Relaxed point defects in Cu2GaAlO4 (P-3m1)

Each is one defect in a periodic cell, named by the atoms that it adds and removes. Nearby atoms may have rearranged, and its site needn't be the most stable one. Unless it was free, the lattice is the bulk crystal's, which may come from another functional.

One interstitial Al atom (Al13Cu24Ga12O48, charge +1), loosely relaxed in r2SCAN:
97
Lattice="8.7146 5.0314 0 0 10.0627 0 0 0 11.3757" pbc="T T T"
Ga 4.358 2.517 0.016
Ga -0.001 5.031 0.017
Ga 2.904 5.032 0.015
Ga 1.458 7.529 0.001
Ga 4.356 7.549 0.016
Ga 2.925 10.068 0.001
Ga 5.81 10.063 0.015
O 7.342 4.242 0.942
O 8.713 6.614 0.937
O 2.887 1.668 1.035
O 5.826 6.7 1.034
O 1.375 9.27 0.963
O 8.714 11.761 1.036
O 1.448 4.187 1.059
O 4.363 4.194 1.058
O 2.901 6.715 1.058
O 4.351 9.225 1.059
O 7.265 9.22 1.058
O 5.814 11.747 1.059
Al 8.702 5.041 1.932
Cu 2.859 1.657 2.898
Cu 1.471 4.228 2.908
Cu 4.319 4.191 2.907
Cu 2.928 6.679 2.908
Cu 5.859 6.681 2.898
Cu 4.396 9.22 2.908
Cu 7.246 9.259 2.907
Cu 5.789 11.708 2.908
Cu 8.711 11.79 2.899
Cu 0.004 2.135 2.962
Cu 6.867 3.965 2.962
Cu 1.832 9.008 2.955
O 0.001 1.727 4.811
O 2.912 1.681 4.751
O 1.456 4.203 4.756
O 4.347 4.19 4.756
O 0.001 6.701 4.752
O 2.914 6.7 4.756
O 5.804 6.712 4.753
O 1.499 9.197 4.803
O 4.37 9.221 4.757
O 7.26 9.235 4.755
O 5.803 11.732 4.755
O 7.22 14.229 4.811
Al 0.001 0 5.647
Al 1.452 2.523 5.711
Al 4.349 2.51 5.704
Al 0.001 5.042 5.704
Al 2.906 5.031 5.711
Al 5.805 5.026 5.71
Al 1.462 7.544 5.709
Al 4.368 7.542 5.703
Al 7.265 7.555 5.71
Al 2.913 10.057 5.709
Al 5.811 10.063 5.711
Al 7.256 12.576 5.711
O 2.902 3.356 6.645
O 1.458 5.872 6.645
O 4.359 5.864 6.646
O 7.259 5.872 6.61
O 0.004 8.38 6.609
O 5.816 8.388 6.645
O 1.459 10.901 6.609
O 4.359 10.896 6.645
O 7.26 10.904 6.646
O 5.781 3.337 6.659
O 0.002 3.389 6.659
O 2.935 8.369 6.658
Cu 7.126 5.946 8.416
Cu 0.002 8.232 8.418
Cu 1.59 10.976 8.417
Cu 5.779 3.336 8.506
Cu 0.002 3.392 8.505
Cu 2.916 3.374 8.501
Cu 1.464 5.853 8.502
Cu 4.334 5.871 8.502
Cu 2.936 8.368 8.506
Cu 5.798 8.406 8.501
Cu 4.379 10.902 8.502
Cu 7.252 10.884 8.502
O 7.158 5.931 10.245
O 1.553 10.956 10.249
O 0.003 8.276 10.25
O 0 3.347 10.365
O 2.918 3.366 10.362
O 5.817 3.359 10.366
O 1.455 5.855 10.364
O 4.34 5.877 10.362
O 2.896 8.392 10.368
O 5.795 8.398 10.362
O 4.373 10.908 10.363
O 7.259 10.887 10.363
Ga 8.71 5.037 10.704
Ga 1.467 2.532 11.373
Ga 5.787 5.037 11.374
Ga 7.246 7.565 11.373
Ga 7.257 12.561 11.374

One interstitial Al atom (Al13Cu24Ga12O48, charge +2, atomic moments summing to 0.9 μB), loosely relaxed in r2SCAN:
97
Lattice="8.7146 5.0314 0 0 10.0627 0 0 0 11.3757" pbc="T T T"
Ga 1.464 2.52 0.009
Ga 4.361 2.517 0.027
Ga 0 5.028 0.027
Ga 2.905 5.033 0.033
Ga 5.801 5.04 0.01
Ga 1.45 7.535 0.009
Ga 4.353 7.549 0.027
Ga 7.251 7.551 0.01
Ga 2.914 10.071 0.009
Ga 5.81 10.064 0.033
Ga 7.265 12.566 0.01
O 2.893 1.671 1.057
O 1.45 4.184 1.059
O 4.366 4.195 1.06
O 7.228 4.174 1.123
O 0 6.722 1.057
O 2.897 6.715 1.06
O 5.821 6.702 1.058
O 8.714 6.747 1.123
O 1.487 9.204 1.121
O 4.348 9.227 1.058
O 7.264 9.216 1.06
O 5.816 11.747 1.06
Al 0.001 0 1.423
Cu 2.932 1.695 2.909
Cu 1.463 4.21 2.911
Cu 4.339 4.195 2.912
Cu 0 6.677 2.909
Cu 2.915 6.693 2.912
Cu 5.78 6.726 2.91
Cu 4.377 9.224 2.911
Cu 7.252 9.24 2.912
Cu 5.801 11.724 2.912
Cu 7.039 4.068 2.99
Cu 8.712 6.965 2.99
Cu 1.675 9.096 2.988
O 2.923 1.689 4.757
O 1.455 4.191 4.763
O 4.359 4.198 4.764
O 7.253 4.19 4.8
O 0 6.688 4.757
O 2.901 6.709 4.765
O 5.792 6.72 4.758
O 8.714 6.719 4.801
O 1.461 9.221 4.799
O 4.356 9.229 4.763
O 7.26 9.222 4.764
O 5.813 11.74 4.765
Al 0 0.001 5.749
Al 1.462 2.525 5.712
Al 4.363 2.521 5.71
Al 0 5.025 5.71
Al 2.905 5.032 5.707
Al 5.799 5.037 5.714
Al 1.455 7.537 5.712
Al 4.352 7.552 5.71
Al 7.253 7.556 5.714
Al 2.917 10.068 5.712
Al 5.81 10.063 5.707
Al 7.261 12.568 5.713
O 1.488 0.859 6.628
O 7.229 5.891 6.63
O 0.001 8.347 6.629
O 0.001 3.362 6.664
O 2.913 3.362 6.656
O 5.805 3.351 6.664
O 1.455 5.861 6.655
O 4.348 5.874 6.655
O 2.911 8.383 6.663
O 5.803 8.393 6.657
O 4.368 10.906 6.655
O 7.261 10.892 6.656
Cu 0.003 7.958 8.449
Cu 1.825 11.115 8.449
Cu 0.002 3.361 8.515
Cu 2.94 3.4 8.51
Cu 5.805 3.352 8.515
Cu 1.472 5.818 8.508
Cu 4.302 5.879 8.509
Cu 6.892 6.085 8.451
Cu 2.908 8.385 8.514
Cu 5.774 8.43 8.51
Cu 7.242 10.849 8.509
Cu 4.413 10.911 8.508
Ga 0 0 9.526
O 1.52 0.878 10.346
O 7.196 5.909 10.348
O 0 8.309 10.347
O 0 3.328 10.377
O 2.921 3.365 10.365
O 5.833 3.368 10.377
O 1.453 5.852 10.363
O 4.342 5.879 10.364
O 2.882 8.399 10.376
O 5.794 8.396 10.365
O 4.374 10.91 10.363
O 7.261 10.883 10.364

O in place of one Cu atom (Al12Cu23Ga12O49, charge -1), loosely relaxed in r2SCAN:
96
Lattice="8.7146 5.0314 0 0 10.0627 0 0 0 11.3757" pbc="T T T"
Ga 0.002 0.028 0.009
Ga 1.427 2.499 0.01
Ga 2.9 5.025 0.002
Ga 4.367 7.54 0.003
Ga 7.291 7.53 0.008
Ga 1.455 7.553 0.002
Ga 5.82 10.057 0.004
Ga 4.353 12.573 0.001
Ga 7.264 12.584 0.001
O 0.001 1.675 0.931
O 1.452 4.196 1.023
O 4.357 4.189 1.025
O 0.002 6.709 1.025
O 2.906 6.705 1.025
O 5.81 6.701 1.022
O 1.459 9.221 1.022
O 4.361 9.221 1.024
O 7.267 9.227 1.023
O 2.911 11.735 1.023
O 5.811 11.74 1.025
O 7.258 14.252 1.023
Cu 2.874 1.684 2.879
Cu 1.43 4.155 2.88
Cu 4.358 4.19 2.881
Cu 7.281 4.227 2.88
Cu 2.9 6.695 2.88
Cu 5.87 6.707 2.88
Cu 4.362 9.223 2.88
Cu 7.292 9.174 2.881
Cu 1.431 9.252 2.878
Cu 8.713 11.739 2.88
Cu 5.81 11.753 2.881
O 8.686 6.729 3.27
O 2.901 1.684 4.748
O 1.451 4.19 4.748
O 4.356 4.196 4.747
O 7.264 4.195 4.749
O 2.902 6.708 4.747
O 1.445 9.226 4.747
O 4.353 9.226 4.746
O 5.807 11.743 4.747
O 8.711 11.739 4.746
O 5.81 6.713 4.751
O 8.708 6.714 4.799
O 7.258 9.222 4.752
Al 1.472 2.532 5.692
Al 4.357 2.518 5.682
Al 2.903 5.034 5.68
Al 5.81 5.035 5.677
Al 1.45 7.546 5.679
Al 4.352 7.548 5.679
Al 7.235 7.562 5.696
Al 2.899 10.066 5.675
Al 5.806 10.067 5.679
Al 8.712 10.061 5.678
Al 7.258 12.578 5.68
Al 8.713 15.069 5.691
O 1.445 0.844 6.623
O 2.91 3.36 6.636
O 5.809 3.357 6.629
O 1.45 5.87 6.629
O 4.355 5.872 6.628
O 7.266 5.873 6.626
O 2.901 8.387 6.627
O 5.798 8.392 6.636
O 8.712 8.382 6.627
O 4.353 10.903 6.628
O 7.259 10.902 6.628
O 8.712 13.41 6.635
Cu 0.002 3.381 8.478
Cu 2.902 3.354 8.496
Cu 1.453 5.876 8.489
Cu 4.351 5.869 8.488
Cu 7.241 5.854 8.477
Cu 0 8.386 8.495
Cu 2.909 8.38 8.488
Cu 5.807 8.386 8.496
Cu 1.474 10.89 8.476
Cu 4.362 10.896 8.489
Cu 7.26 10.906 8.488
Cu 5.806 13.414 8.489
O 2.897 3.346 10.344
O 0.003 3.39 10.309
O 7.233 5.848 10.309
O 1.455 5.878 10.339
O 4.35 5.863 10.338
O 0.002 8.394 10.344
O 2.917 8.377 10.339
O 5.821 8.378 10.344
O 1.487 10.881 10.309
O 4.37 10.894 10.339
O 7.264 10.91 10.337
O 5.803 13.409 10.338
Ga 0.001 5.03 11.372
Ga 5.81 5.029 11.371
Ga 2.908 10.06 11.372

O in place of one Ga atom (Al12Cu24Ga11O49, charge +1), loosely relaxed in r2SCAN:
96
Lattice="8.7146 5.0314 0 0 10.0627 0 0 0 11.3757" pbc="T T T"
Ga 0.001 5.03 -0.001
Ga 2.899 5.049 0.002
Ga 4.358 7.546 0
Ga 7.299 7.49 0.006
Ga 4.36 12.578 0
Ga 5.853 5.008 0.084
Ga 7.267 12.622 0.066
O 0.033 1.674 1.044
O 1.435 4.174 1.011
O 0.009 6.715 1.048
O 2.881 6.736 1.031
O 4.329 9.219 1.007
O 7.273 9.193 1.036
O 1.435 9.272 1.011
O 2.904 11.735 1.009
O 5.786 11.68 1.045
O 4.294 4.196 1.05
O 5.821 6.711 1.054
O 6.983 14.083 1.234
Cu 1.438 9.253 2.838
Cu 2.932 11.748 2.849
Cu 0.017 1.69 2.859
Cu 1.431 4.168 2.86
Cu 4.342 4.177 2.893
Cu 0.007 6.712 2.892
Cu 2.898 6.732 2.877
Cu 5.812 6.722 2.901
Cu 4.336 9.218 2.855
Cu 7.284 9.211 2.881
Cu 5.81 11.732 2.886
Cu 7.076 14.134 2.992
O 2.921 1.687 4.705
O 1.451 4.195 4.725
O 2.908 6.704 4.738
O 8.698 6.708 4.726
O 1.444 9.217 4.707
O 4.364 9.22 4.72
O 7.261 9.227 4.743
O 8.71 11.743 4.75
O 4.366 4.197 4.758
O 7.253 4.191 4.81
O 5.813 6.701 4.76
O 5.821 11.747 4.751
Al 1.454 2.52 5.65
Al 2.912 10.061 5.642
Al 0.001 0 5.687
Al 0.002 5.033 5.688
Al 2.906 5.029 5.688
Al 5.807 5.035 5.734
Al 1.454 7.547 5.68
Al 4.36 7.547 5.688
Al 7.261 7.546 5.696
Al 5.811 10.064 5.687
Al 4.358 12.578 5.688
Al 7.266 12.573 5.726
O 2.897 3.347 6.627
O 0.008 3.351 6.622
O 1.458 5.866 6.635
O 2.905 8.392 6.613
O 5.81 8.391 6.639
O 1.464 10.902 6.566
O 4.353 10.896 6.62
O 4.353 5.873 6.655
O 7.274 5.877 6.67
O 0.02 8.387 6.652
O 7.267 10.898 6.65
O 5.797 13.406 6.669
Cu 1.638 0.96 8.384
Cu 5.785 3.345 8.526
Cu 2.908 3.362 8.491
Cu 7.282 5.839 8.539
Cu 1.434 5.884 8.497
Cu 4.382 5.875 8.52
Cu 2.91 8.37 8.473
Cu 5.82 8.362 8.5
Cu 8.71 8.383 8.481
Cu 4.377 10.915 8.484
Cu 7.286 10.925 8.515
Cu 8.699 13.401 8.517
O 1.736 1.01 10.143
O 2.933 3.413 10.333
O 1.445 5.902 10.342
O 2.898 8.382 10.317
O 5.839 8.356 10.346
O 8.707 8.38 10.325
O 4.422 10.896 10.327
O 8.682 13.42 10.332
O 5.813 3.359 10.364
O 7.287 5.819 10.367
O 4.392 5.874 10.369
O 7.282 10.919 10.363
Ga 1.448 2.471 11.31
Ga 2.863 10.082 11.295
O 8.707 5.034 11.367
Ga 1.421 7.608 11.372
Ga 5.82 10.045 11.374

O in place of one Ga atom (Al12Cu24Ga11O49, charge -1), loosely relaxed in r2SCAN:
96
Lattice="8.7146 5.0314 0 0 10.0627 0 0 0 11.3757" pbc="T T T"
O 1.446 4.186 1.02
O 4.316 4.185 1.019
O 2.885 6.681 1.019
O 5.781 6.7 1.033
O 4.347 9.22 1.017
O 7.232 9.215 1.019
O 2.897 11.732 1.028
O 5.79 11.7 1.021
O 8.696 11.714 1.031
O 8.705 6.904 1.065
O 1.616 9.101 1.064
O 7.043 14.116 1.078
Cu 0.017 1.846 2.849
Cu 1.593 9.126 2.846
Cu 2.953 1.705 2.858
Cu 1.451 4.162 2.852
Cu 4.358 4.173 2.855
Cu 2.887 6.718 2.853
Cu 5.753 6.728 2.862
Cu 4.336 9.228 2.852
Cu 7.274 9.212 2.854
O 0.003 10.061 2.901
Cu 5.821 11.739 2.854
Cu 8.709 11.68 2.862
Cu 7.123 14.155 2.857
O 0.011 1.763 4.727
O 1.469 4.2 4.717
O 4.36 4.19 4.722
O 0.012 6.702 4.721
O 2.921 6.7 4.72
O 5.814 6.711 4.719
O 1.539 9.176 4.722
O 4.377 9.224 4.719
O 7.271 9.234 4.721
O 2.925 11.744 4.717
O 5.817 11.733 4.719
O 7.206 14.215 4.731
Al 0.013 10.063 5.559
Al 1.467 2.523 5.68
Al 0.012 5.036 5.669
Al 2.919 5.03 5.673
Al 5.814 5.027 5.684
Al 1.475 7.54 5.683
Al 4.375 7.543 5.671
Al 7.273 7.557 5.683
Al 2.927 10.058 5.676
Al 5.823 10.062 5.673
Al 4.365 12.575 5.671
Al 7.268 12.572 5.683
O 0.015 3.376 6.616
O 2.913 3.353 6.613
O 1.468 5.869 6.613
O 4.371 5.865 6.615
O 7.284 5.866 6.572
O 0.018 8.398 6.572
O 2.942 8.372 6.617
O 5.825 8.387 6.614
O 1.455 10.889 6.566
O 4.369 10.896 6.612
O 7.273 10.903 6.614
O 5.804 13.403 6.62
Cu 7.24 5.868 8.448
Cu 1.478 10.906 8.439
Cu 8.701 13.394 8.446
Cu 2.901 3.337 8.488
Cu 1.437 5.86 8.488
Cu 4.365 5.866 8.491
Cu 2.947 8.359 8.475
Cu 5.808 8.365 8.49
Cu 8.711 8.426 8.473
Cu 4.34 10.897 8.488
Cu 7.272 10.893 8.489
Cu 5.775 13.39 8.478
O 7.123 5.922 10.24
O 1.554 10.956 10.227
O 8.694 13.264 10.234
O 2.888 3.352 10.331
O 1.444 5.845 10.332
O 4.329 5.852 10.335
O 2.912 8.358 10.301
O 5.789 8.382 10.333
O 8.697 8.403 10.3
O 4.352 10.884 10.331
O 7.236 10.876 10.331
O 5.768 13.387 10.305
Ga 1.396 2.422 11.316
Ga 5.879 5.021 11.326
Ga 7.286 7.452 11.323
Ga 1.386 7.601 11.318
Ga 2.797 10.059 11.321
Ga 7.293 12.632 11.322
Ga 2.887 5.016 11.362
Ga 4.339 7.535 11.369
Ga 5.793 10.047 11.36
Ga 8.695 10.046 11.368
Ga 4.343 12.566 11.369

O in place of one Ga atom (Al12Cu24Ga11O49, charge -3, atomic moments summing to 1.9 μB), relaxed in r2SCAN:
96
Lattice="8.7146 5.0314 0 0 10.0627 0 0 0 11.3757" pbc="T T T"
O 2.926 1.705 1.029
O 1.45 4.2 1.003
O 4.325 4.215 1.009
O 7.055 4.169 1.048
O 2.897 6.715 1.012
O 5.78 6.735 1.029
O 1.655 9.206 1.045
O 4.384 9.248 1.01
O 7.257 9.233 1.004
O 5.809 11.744 1.01
O 8.708 11.669 0.981
O 8.711 6.855 1.083
Cu 1.411 4.199 2.847
Cu 2.933 6.701 2.848
Cu 7.288 9.244 2.846
Cu 1.614 9.308 2.85
Cu 8.695 11.546 2.849
Cu 5.78 11.729 2.847
Cu 0.001 1.768 2.864
Cu 4.379 4.216 2.85
Cu 7.102 4.256 2.851
Cu 5.805 6.69 2.863
O 0.006 8.375 2.898
Cu 4.337 9.259 2.851
Cu 2.901 11.722 2.862
O 2.914 1.693 4.728
O 1.454 4.19 4.726
O 4.347 4.202 4.725
O 2.905 6.713 4.715
O 5.799 6.722 4.73
O 8.713 6.719 4.723
O 4.366 9.235 4.727
O 7.256 9.222 4.723
O 5.806 11.744 4.716
O 7.197 4.235 4.757
O 1.516 9.27 4.758
O 8.71 11.663 4.76
Al 0 0.006 5.641
Al 1.448 7.555 5.64
Al 7.263 12.585 5.643
Al 1.453 2.52 5.666
Al 4.356 2.526 5.668
Al 2.901 5.036 5.668
Al 5.801 5.042 5.69
Al 4.356 7.556 5.668
Al 7.26 7.55 5.666
Al 2.911 10.075 5.689
Al 5.812 10.068 5.668
Al 8.713 10.058 5.692
O 1.448 0.862 6.601
O 5.795 3.347 6.608
O 2.904 3.362 6.61
O 1.47 5.871 6.614
O 4.355 5.876 6.609
O 7.266 5.891 6.601
O -0.001 8.391 6.569
O 2.918 8.379 6.607
O 5.81 8.392 6.61
O 8.714 8.394 6.602
O 4.358 10.908 6.608
O 7.242 10.901 6.616
Cu 1.482 0.898 8.457
Cu 2.896 3.357 8.489
Cu 1.476 5.896 8.483
Cu 4.35 5.89 8.486
Cu 7.232 5.922 8.458
Cu 2.916 8.363 8.467
Cu 5.817 8.384 8.488
Cu 8.713 8.377 8.469
Cu 4.359 10.924 8.484
Cu 7.233 10.921 8.484
Cu 5.793 13.397 8.469
Cu 8.713 13.376 8.453
O 1.578 0.936 10.236
O 7.13 5.964 10.238
O 8.711 13.29 10.25
O 5.779 3.348 10.298
O 2.902 3.378 10.333
O 1.471 5.879 10.319
O 4.335 5.883 10.331
O 2.931 8.38 10.296
O 5.809 8.407 10.332
O 8.71 8.407 10.302
O 4.373 10.915 10.327
O 7.236 10.908 10.319
Ga 5.876 5.059 11.305
Ga 2.834 10.09 11.302
Ga 8.712 10.064 11.309
Ga 1.399 2.433 11.36
Ga 4.357 2.536 11.362
Ga 2.889 5.045 11.36
Ga 7.308 7.463 11.36
Ga 4.351 7.569 11.363
Ga 1.392 7.663 11.371
Ga 5.817 10.074 11.358
Ga 7.315 12.692 11.367

O in place of one Ga atom (Al12Cu24Ga11O49, charge -5), loosely relaxed in r2SCAN:
96
Lattice="8.7146 5.0314 0 0 10.0627 0 0 0 11.3757" pbc="T T T"
Ga 1.384 7.676 0.011
Ga 7.316 12.701 0.008
O 2.934 1.712 1.009
O 1.444 4.191 0.982
O 4.309 4.221 0.984
O 7.043 4.177 1.028
O 2.887 6.72 0.996
O 5.768 6.744 1.008
O 1.652 9.22 1.025
O 7.253 9.22 0.98
O 4.385 9.253 0.988
O 5.811 11.744 0.994
O 8.707 11.669 0.959
O 8.71 6.844 1.065
Cu 1.366 4.246 2.847
Cu 4.453 4.236 2.847
Cu 2.875 6.739 2.846
Cu 4.261 9.272 2.849
Cu 7.334 9.285 2.845
Cu 5.849 11.768 2.844
Cu 0.001 1.708 2.855
Cu 7.072 4.259 2.858
Cu 5.819 6.624 2.861
Cu 1.635 9.3 2.858
Cu 8.7 11.536 2.856
Cu 2.891 11.645 2.861
O 8.713 13.404 3.014
O 0.002 1.685 4.727
O 2.928 1.7 4.749
O 1.459 4.178 4.745
O 4.337 4.205 4.749
O 2.907 6.712 4.728
O 4.382 9.239 4.747
O 7.258 9.209 4.746
O 5.812 11.743 4.727
O 7.172 4.25 4.79
O 0.001 6.597 4.799
O 5.793 6.732 4.751
O 1.548 9.281 4.79
Al 1.442 7.558 5.607
Al 0.002 10.057 5.605
Al 7.275 12.589 5.608
Al 1.461 2.515 5.659
Al 4.362 2.531 5.664
Al 0.001 5.014 5.696
Al 2.9 5.034 5.666
Al 5.795 5.047 5.689
Al 7.259 7.547 5.66
Al 4.358 7.562 5.665
Al 2.924 10.079 5.688
Al 5.82 10.065 5.666
O 1.448 0.869 6.604
O 5.791 3.342 6.618
O 0.003 3.354 6.61
O 2.905 3.36 6.622
O 1.483 5.863 6.626
O 4.356 5.879 6.618
O 7.271 5.901 6.608
O 0.003 8.391 6.563
O 2.929 8.374 6.616
O 5.812 8.392 6.623
O 4.364 10.91 6.615
O 7.237 10.895 6.627
Cu 8.711 13.376 8.443
Cu 1.48 0.905 8.451
Cu 0.004 3.336 8.468
Cu 2.889 3.356 8.488
Cu 1.487 5.89 8.482
Cu 4.343 5.894 8.486
Cu 7.234 5.93 8.455
Cu 2.922 8.357 8.464
Cu 5.813 8.389 8.488
Cu 4.366 10.925 8.482
Cu 7.222 10.919 8.482
Cu 5.791 13.386 8.465
O 1.583 0.943 10.224
O 7.121 5.97 10.229
O 8.707 13.286 10.238
O 5.774 3.345 10.284
O 2.899 3.381 10.321
O 1.469 5.877 10.309
O 4.328 5.886 10.322
O 2.929 8.379 10.284
O 5.802 8.408 10.32
O 8.709 8.404 10.293
O 4.376 10.917 10.317
O 7.231 10.904 10.308
Ga 5.868 5.061 11.31
Ga 2.836 10.096 11.308
Ga 8.707 10.065 11.313
Ga 1.401 2.432 11.366
Ga 4.356 2.542 11.364
Ga 2.879 5.047 11.362
Ga 7.302 7.463 11.366
Ga 4.344 7.573 11.365
Ga 5.817 10.074 11.36

O in place of one Ga atom (Al12Cu24Ga11O49, charge -2, atomic moments summing to 1 μB), loosely relaxed in r2SCAN:
96
Lattice="8.7146 5.0314 0 0 10.0627 0 0 0 11.3757" pbc="T T T"
O 1.474 4.191 1.024
O 4.352 4.186 1.023
O 0.005 6.681 1.03
O 2.909 6.687 1.018
O 5.809 6.698 1.03
O 1.605 9.12 1.046
O 4.366 9.215 1.018
O 7.256 9.216 1.024
O 2.918 11.729 1.028
O 5.81 11.706 1.024
O 0.021 1.861 1.065
O 7.104 14.126 1.065
Cu 1.531 9.159 2.835
Cu 0.034 1.892 2.857
Cu 1.457 4.17 2.859
Cu 4.358 4.172 2.859
Cu 2.894 6.72 2.855
Cu 5.762 6.725 2.859
Cu 4.338 9.214 2.855
Cu 7.272 9.218 2.86
Cu 5.818 11.735 2.86
Cu 8.712 11.684 2.861
Cu 2.949 11.757 2.859
Cu 7.085 14.105 2.858
O 8.615 5.081 3.065
O 2.91 1.681 4.718
O 0.007 1.825 4.728
O 1.457 4.208 4.726
O 4.336 4.186 4.726
O 2.907 6.697 4.724
O 5.796 6.709 4.716
O 1.541 9.164 4.721
O 4.363 9.218 4.723
O 7.251 9.237 4.727
O 5.792 11.72 4.727
O 8.708 11.723 4.718
O 7.137 14.168 4.729
Al 8.704 5.032 5.439
Al 1.452 2.529 5.688
Al 2.9 5.032 5.673
Al 5.793 5.02 5.682
Al 1.455 7.543 5.68
Al 4.358 7.54 5.668
Al 7.258 7.558 5.682
Al 2.905 10.052 5.677
Al 5.801 10.057 5.673
Al 8.71 10.069 5.672
Al 4.344 12.569 5.672
Al 7.246 12.564 5.689
O 1.431 0.827 6.544
O 7.279 5.855 6.538
O 8.708 13.43 6.547
O 2.895 3.353 6.615
O 1.452 5.874 6.614
O 4.356 5.861 6.613
O 2.927 8.367 6.617
O 5.811 8.38 6.613
O 8.711 8.421 6.627
O 4.348 10.89 6.614
O 7.252 10.9 6.615
O 5.774 13.395 6.626
Cu 7.262 5.861 8.425
Cu 1.456 10.902 8.422
Cu 8.709 13.396 8.424
Cu 2.904 3.337 8.492
Cu -0.001 3.393 8.481
Cu 1.442 5.874 8.491
Cu 4.373 5.863 8.491
Cu 2.937 8.358 8.472
Cu 5.813 8.36 8.491
Cu 4.341 10.888 8.491
Cu 7.267 10.893 8.492
Cu 5.77 13.387 8.481
O 7.148 5.925 10.224
O 1.584 10.967 10.213
O 8.713 13.247 10.214
O 0.006 3.376 10.308
O 2.912 3.357 10.338
O 1.466 5.846 10.336
O 4.356 5.849 10.338
O 2.94 8.352 10.3
O 5.818 8.381 10.338
O 4.373 10.883 10.337
O 7.253 10.874 10.338
O 5.784 13.384 10.309
Ga 1.419 2.422 11.319
Ga 5.918 5.02 11.328
Ga 7.317 7.445 11.327
Ga 1.404 7.613 11.318
Ga 2.809 10.051 11.318
Ga 7.317 12.632 11.321
Ga 0.005 5.017 11.372
Ga 2.912 5.023 11.365
Ga 4.364 7.533 11.367
Ga 5.811 10.045 11.367
Ga 4.361 12.564 11.371

O in place of one Ga atom (Al12Cu24Ga11O49, charge -4, atomic moments summing to 1 μB), loosely relaxed in r2SCAN:
96
Lattice="8.7146 5.0314 0 0 10.0627 0 0 0 11.3757" pbc="T T T"
Ga 1.386 7.668 0.007
O 2.927 1.706 1.023
O 1.445 4.196 0.993
O 4.312 4.215 0.996
O 7.04 4.16 1.039
O 2.891 6.715 1.005
O 5.774 6.735 1.019
O 1.668 9.212 1.036
O 4.388 9.249 1.003
O 7.254 9.222 0.988
O 5.806 11.74 1.003
O 8.7 11.674 0.97
O 8.709 6.846 1.071
Cu 1.389 4.231 2.847
Cu 4.421 4.216 2.849
Cu 2.91 6.706 2.847
Cu 7.321 9.281 2.845
Cu 5.816 11.748 2.848
Cu 7.073 4.224 2.857
Cu 5.802 6.663 2.862
Cu 8.711 6.776 2.857
O 0.068 8.458 2.949
Cu 1.675 9.321 2.852
Cu 4.342 9.267 2.852
Cu 8.681 11.586 2.856
Cu 2.91 11.723 2.862
O 2.918 1.694 4.735
O 1.453 4.186 4.734
O 4.338 4.2 4.74
O 2.905 6.711 4.721
O 5.794 6.721 4.739
O 8.713 6.714 4.721
O 4.374 9.235 4.735
O 7.254 9.213 4.738
O 5.804 11.74 4.724
O 7.181 4.226 4.776
O 1.545 9.277 4.773
O 8.702 11.658 4.781
Al 1.445 7.556 5.623
Al 0 10.059 5.616
Al 7.264 12.584 5.639
Al 1.452 2.517 5.662
Al 4.356 2.527 5.667
Al 2.897 5.033 5.667
Al 5.798 5.039 5.687
Al 7.258 7.546 5.661
Al 4.356 7.554 5.667
Al 2.918 10.075 5.696
Al 5.815 10.064 5.668
Al 8.71 10.055 5.688
O 1.447 0.865 6.602
O 5.788 3.341 6.616
O 2.9 3.357 6.615
O 1.471 5.868 6.618
O 4.353 5.873 6.612
O 7.267 5.891 6.6
O 0.004 8.394 6.567
O 2.926 8.374 6.614
O 5.808 8.388 6.615
O 8.713 8.389 6.603
O 4.358 10.907 6.612
O 7.236 10.896 6.624
Cu 0.003 8.348 8.448
Cu 1.478 0.9 8.454
Cu 2.888 3.353 8.488
Cu 1.477 5.894 8.482
Cu 4.343 5.888 8.485
Cu 7.232 5.923 8.454
Cu 2.92 8.355 8.467
Cu 5.811 8.38 8.487
Cu 8.713 8.371 8.466
Cu 4.36 10.922 8.484
Cu 7.226 10.916 8.484
Cu 5.786 13.389 8.467
O 1.581 0.939 10.231
O 7.122 5.966 10.232
O 8.711 13.291 10.244
O 5.773 3.343 10.288
O 2.898 3.376 10.328
O 1.467 5.878 10.315
O 4.33 5.882 10.326
O 2.931 8.377 10.291
O 5.801 8.406 10.326
O 8.709 8.406 10.295
O 4.372 10.915 10.324
O 7.232 10.906 10.313
Ga 5.871 5.056 11.309
Ga 2.838 10.092 11.298
Ga 8.708 10.066 11.315
Ga 1.397 2.434 11.361
Ga 4.356 2.538 11.364
Ga 2.882 5.044 11.361
Ga 7.304 7.463 11.362
Ga 4.347 7.567 11.365
Ga 5.818 10.072 11.359
Ga 7.314 12.693 11.369
